Relaxed surfaces of YScO3 (Ibca)

Miller indices refer to the conventional cell with roughly a = 10.3 Å, b = 10.3 Å, c = 10.3 Å. A slab's termination, or an adsorbate's site, needn't be the most stable one. Unless it was free, the lattice is the bulk crystal's, which may come from another functional.

A (111) slab (72 O, 24 Sc and 24 Y atoms), relaxed in r2SCAN with the first 40 atoms held:
120
Lattice="14.4249 0 0 7.1946 12.5687 0 0 0 23.4163" pbc="T T F"
O 3.62 4.099 6.515
O 1.913 1.297 6.575
O 5.351 1.274 6.594
O 14.621 4.277 6.738
O 7.31 3.979 6.932
O 10.63 10.486 6.919
O 10.677 4.214 6.957
O 12.708 7.312 7.001
O 9.241 7.67 6.995
O 7.478 10.402 7.005
O 8.903 1.572 7.143
O 16.015 7.283 7.063
Sc 3.632 2.219 7.301
Y 12.685 5.063 7.28
Y 8.876 5.445 7.28
Y 5.408 4.946 7.403
Sc 11.1 8.598 7.415
Y 12.331 11.823 7.409
Sc 14.848 2.356 7.479
Sc 6.961 2.07 7.647
Sc 10.758 2.243 7.643
Y 16.446 5.182 7.556
Sc 7.451 8.484 7.579
Y 9.008 11.893 7.575
O 11.172 0.168 7.734
Sc 14.406 8.321 7.693
Y 20.107 11.431 7.725
Y 16.253 12.043 7.754
Sc 17.644 8.256 7.895
O 19.47 9.242 7.851
O 16.14 9.793 7.929
O 12.787 2.871 8.12
O 6.944 6.503 8.116
O 12.945 9.75 8.14
O 14.372 0.468 8.354
O 3.91 6.331 8.359
O 14.186 12.459 8.394
O 5.196 3.132 8.549
O 3.655 0.279 8.629
O 1.925 3.099 8.587
O 9.241 5.447 9.422
O 10.792 8.281 9.42
O 12.598 5.527 9.467
O 7.477 8.681 9.578
O 10.546 2.192 9.682
O 14.522 8.073 9.725
O 7.507 2.113 9.826
O 16.059 5.692 9.928
O 17.717 8.414 9.928
O 8.807 11.439 9.872
O 19.905 11.43 9.9
O 16.475 11.976 9.917
Y 12.423 3.363 10.244
Sc 7.467 6.567 10.19
Y 5.373 9.182 10.207
Sc 11.188 0.26 10.33
Y 12.666 9.264 10.296
Y 16.003 9.781 10.266
Sc 7.237 0.114 10.459
Sc 14.45 0.113 10.457
Sc 10.834 6.399 10.459
Sc 18.047 6.398 10.459
Y 9.002 3.533 10.622
Sc 10.482 12.534 10.58
Y 5.666 3.014 10.651
Y 16.296 3.613 10.71
Sc 14.202 6.229 10.727
Y 9.245 9.433 10.674
O 5.191 0.819 11.001
O 1.768 1.364 11.016
O 12.864 1.355 11.041
O 3.952 4.381 10.989
O 5.609 7.102 10.989
O 14.162 10.682 11.092
O 7.145 4.723 11.192
O 11.121 10.605 11.237
O 14.192 4.113 11.34
O 10.876 4.516 11.497
O 9.071 7.269 11.451
O 12.427 7.35 11.496
O 19.744 9.696 12.329
O 18.014 12.516 12.282
O 16.472 9.662 12.369
O 7.483 0.337 12.521
O 17.759 6.464 12.558
O 7.298 12.327 12.56
O 8.724 3.047 12.778
O 14.725 6.293 12.8
O 8.881 9.924 12.798
O 5.529 3.003 12.987
Sc 4.024 4.538 13.022
O 2.2 3.552 13.065
O 3.302 0.059 13.201
Y 5.415 0.752 13.165
Y 1.562 1.363 13.192
Sc 7.262 4.475 13.225
Y 12.661 0.902 13.337
Sc 14.218 4.311 13.338
Sc 10.91 10.554 13.278
Sc 14.708 10.725 13.269
Y 5.223 7.613 13.361
Sc 6.822 10.44 13.437
Y 9.34 0.972 13.504
Sc 10.569 4.197 13.502
Y 16.261 7.849 13.514
Y 12.792 7.351 13.638
Y 8.984 7.733 13.639
Sc 18.037 10.577 13.615
O 12.767 11.223 13.772
O 14.191 2.393 13.91
O 12.428 5.126 13.923
O 5.654 5.513 13.855
O 8.961 5.485 13.916
O 11.04 2.309 13.995
O 10.992 8.583 13.963
O 14.359 8.816 13.986
O 7.048 8.519 14.179
O 16.319 11.522 14.321
O 19.755 11.499 14.34
O 18.049 8.697 14.402

A (011) slab (48 O, 16 Sc and 16 Y atoms), relaxed in r2SCAN with the first 33 atoms held:
80
Lattice="8.8605 0 0 -3.0041 8.3357 0 0 0 28.6355" pbc="T T F"
O 2.331 6.55 11.632
Sc 4.337 0.066 11.661
O 3.338 1.916 11.691
Sc 7.265 4.233 11.661
O -2.104 6.337 11.842
Y 4.488 6.184 11.895
O 0.551 4.39 12.048
Y 4.522 3.048 13.212
O 5.426 0.966 13.33
O 0.353 7.344 13.285
O 0.843 1.371 13.406
Sc 7.491 1.427 13.474
O 6.688 3.49 13.542
Sc 1.559 5.595 13.474
O 4.753 7.663 13.617
O 3.613 5.054 13.663
Y -1.842 7.519 13.736
O 0.767 4.238 14.9
Y 4.124 0.215 15.053
O 3.498 2.401 15.106
Sc 1.347 2.166 15.286
O 6.355 6.022 15.256
Sc 4.276 6.334 15.286
O 2.196 6.646 15.316
O 8.057 1.931 15.467
Y -1.429 4.117 15.52
O 1.927 0.094 15.673
Y 1.533 5.148 16.837
O 4.939 7.614 16.91
O 4.867 0.842 17.031
O 3.798 5.004 16.955
Sc 4.064 2.904 17.099
Sc -1.868 7.072 17.099
O 3.709 8.268 7.709
Y 6.963 4.417 7.922
O 6.498 6.521 7.905
O 3.338 1.674 7.969
O -0.493 2.665 8.018
Sc 4.315 6.4 8.21
Sc 1.479 2.164 8.318
Y 1.59 8.253 8.263
O 4.931 4.235 8.415
O 2.287 6.109 8.362
Y 7.522 1.053 9.418
O 0.917 0.859 9.725
O 2.107 3.43 9.708
Sc 4.15 2.887 9.751
O -1.05 4.987 9.777
Sc -1.807 7.061 9.828
O 5.323 1.131 9.949
O 4.866 7.196 9.966
O 0.252 7.515 10.003
Y 1.156 5.452 10.09
O 5.123 4.075 11.26
O 7.767 2.136 11.455
Y 1.177 2.31 11.49
O 1.841 2.936 17.202
O 6.113 3.356 17.202
Y 7.005 1.285 17.287
O -0.667 5.351 17.258
O 1.831 6.401 18.641
O -0.81 8.254 18.59
Y 4.098 6.513 18.694
O -0.653 2.424 18.819
O 6.232 6.138 18.945
Sc 4.293 0.111 18.978
Sc 7.233 4.325 18.967
O 3.818 2.235 19.127
Y 1.51 2.053 19.236
O 6.426 0.284 19.316
O -0.439 5.209 20.303
Sc 7.441 1.548 20.441
Y -1.355 7.232 20.44
Sc 1.507 5.648 20.499
O 6.27 3.192 20.599
O 3.686 5.586 20.635
O 1.927 3.585 20.719
O 0.364 0.702 20.772
Y 4.103 3.547 20.836
O 0.796 7.624 20.814

A (101) slab (48 O, 16 Sc and 16 Y atoms), relaxed in r2SCAN with the first 33 atoms held:
80
Lattice="8.8605 0 0 2.9749 8.3461 0 0 0 28.5698" pbc="T T F"
Y 4.521 2.785 11.541
Y 10.438 6.959 11.541
O 6.789 2.907 11.647
O 2.363 3.196 11.729
O 9.137 5.091 11.743
Sc 1.591 1.122 11.812
O 6.805 6.151 13.023
Y 4.54 6.325 13.09
O 9.362 8.131 13.066
O 9.246 2.152 13.237
Sc 10.225 4.087 13.351
Sc 7.283 8.26 13.351
O 2.344 6.021 13.466
O 2.228 0.042 13.637
Y 7.051 1.848 13.613
O 4.785 2.022 13.679
Sc 9.999 7.051 14.891
O 2.454 3.083 14.96
O 9.227 4.978 14.974
O 4.801 5.267 15.055
Y 1.152 1.215 15.161
Y 7.07 5.388 15.161
O 6.732 3.218 15.349
O 7.946 7.484 15.268
O 7.816 0.616 15.363
Sc 4.519 3.187 15.432
O 11.007 6.41 16.644
Y 1.55 4.217 16.71
O 4.87 8.154 16.686
O 5.085 1.705 16.857
Sc 7.236 1.978 16.972
Sc 4.293 6.152 16.972
O 9.387 2.252 17.086
O 3.423 1.013 7.736
O 7.814 1.216 7.866
Sc 4.024 2.974 7.938
O 8.629 6.933 7.877
Y 1.188 1.254 8.01
O 4.961 4.79 8.012
Y 7.062 5.405 7.988
O 2.131 3.324 8.142
O 3.769 7.513 8.209
Sc 10.523 7.538 8.345
Y 4.552 0.06 9.34
O 5.152 2.282 9.449
O 7.854 4.044 9.374
Sc 4.296 6.185 9.601
Sc 7.308 2.03 9.693
O 2.219 5.919 9.653
O 6.474 6.448 9.747
O 6.728 0.05 10.025
Y 10.026 3.99 9.997
O 9.434 1.783 10.073
O 4.883 4.957 11.337
Sc 7.038 4.985 11.291
O 3.662 0.66 11.386
O 3.757 7.573 11.357
Y 7.013 8.085 17.168
O 3.721 4.124 17.282
O 6.406 5.891 17.305
Sc 1.058 0.833 18.532
O 7.766 0.768 18.593
O 9.449 4.871 18.616
O 6.647 3.336 18.667
Y 10.364 6.962 18.777
Y 4.473 2.731 18.891
O 3.787 7.025 18.884
O 8.169 7.289 18.926
O 3.164 0.873 18.97
Sc 7.384 5.268 19.209
O 0.852 2.066 20.135
Y 7.489 2.19 20.335
O 3.402 3.996 20.295
Sc 7.17 8.211 20.341
Sc 10.087 4.14 20.386
O 5.423 1.41 20.625
O 6.185 6.427 20.585
Y 4.009 5.95 20.719
O 8.123 4.212 20.843
O 10.713 6.153 20.804

A (110) slab (48 O, 16 Sc and 16 Y atoms), relaxed in r2SCAN with the first 34 atoms held:
80
Lattice="8.8605 0 0 -2.8815 8.3788 0 0 0 28.4477" pbc="T T F"
O 6.882 3 11.414
Y 7.144 0.768 11.488
Y 1.273 4.958 11.488
O 0.479 1.246 11.562
O 4.879 0.798 11.672
O 2.457 3.075 11.705
Y -1.636 7.49 11.721
O 4.952 4.284 13.037
Sc 7.164 4.372 13.022
O 2.297 6.272 12.998
O 2.547 0.225 13.233
Sc 1.458 2.121 13.292
O 0.37 4.016 13.35
Sc 4.448 6.31 13.292
O 3.944 8.336 13.546
O 6.599 6.349 13.585
Sc 1.731 8.249 13.561
O 0.46 1.167 14.878
O 6.898 3.443 14.911
Y 1.671 5.13 14.862
O 2.438 2.995 15.021
Y 4.633 3.473 15.095
Y -1.238 7.663 15.095
O 4.895 1.242 15.169
Y 7.163 1.211 15.327
O 3.868 5.606 15.278
O 0.928 7.156 15.311
Sc 1.232 2.282 16.628
O 0.595 4.403 16.643
O -2.147 6.267 16.604
O 3.651 7.997 16.84
Sc 4.386 0.031 16.898
Sc 7.376 4.221 16.898
O 2.24 0.444 16.956
O 3.407 5.18 7.699
Y 7.661 0.992 7.795
O 1.021 7.679 7.767
O 5.465 7.297 7.941
O 6.749 2.931 8.015
Y 4.674 3.514 7.974
Y -1.187 7.68 8.009
O 0.826 1.38 8.171
Y 1.324 5.501 8.151
O -0.893 5.573 8.228
O 3.748 2.118 9.311
Sc 4.274 6.463 9.336
O 6.495 0.257 9.411
Sc 4.408 0.03 9.643
O 0.712 3.815 9.607
Sc -1.408 4.234 9.609
O 5.253 4.602 9.708
Sc 1.673 1.991 9.972
O 2.163 6.384 9.952
O -0.534 8.272 9.988
Y 4.632 3.023 11.27
O -0.885 5.459 11.292
O 5.017 7.003 11.287
Sc 4.682 6.155 17.103
O 8.038 2.149 17.225
O 5.298 4.032 17.182
O 4.961 1.307 18.53
O 2.082 2.878 18.502
O 0.977 7.202 18.536
Y -1.261 7.264 18.493
Y 1.284 5.001 18.715
Y 7.109 0.776 18.82
O -0.992 4.987 18.804
O 3.492 5.42 18.766
O 5.418 7.287 18.902
Y 4.342 3.355 19.137
Sc 4.102 0.28 20.114
O 1.975 0.161 20.189
O 8.106 2.126 20.219
Sc 1.537 2.162 20.33
Sc 4.409 6.326 20.272
Sc -1.167 3.996 20.521
O 3.117 7.87 20.498
O 5.622 4.646 20.552
O 0.837 4.184 20.721
O 3.531 2.142 20.764
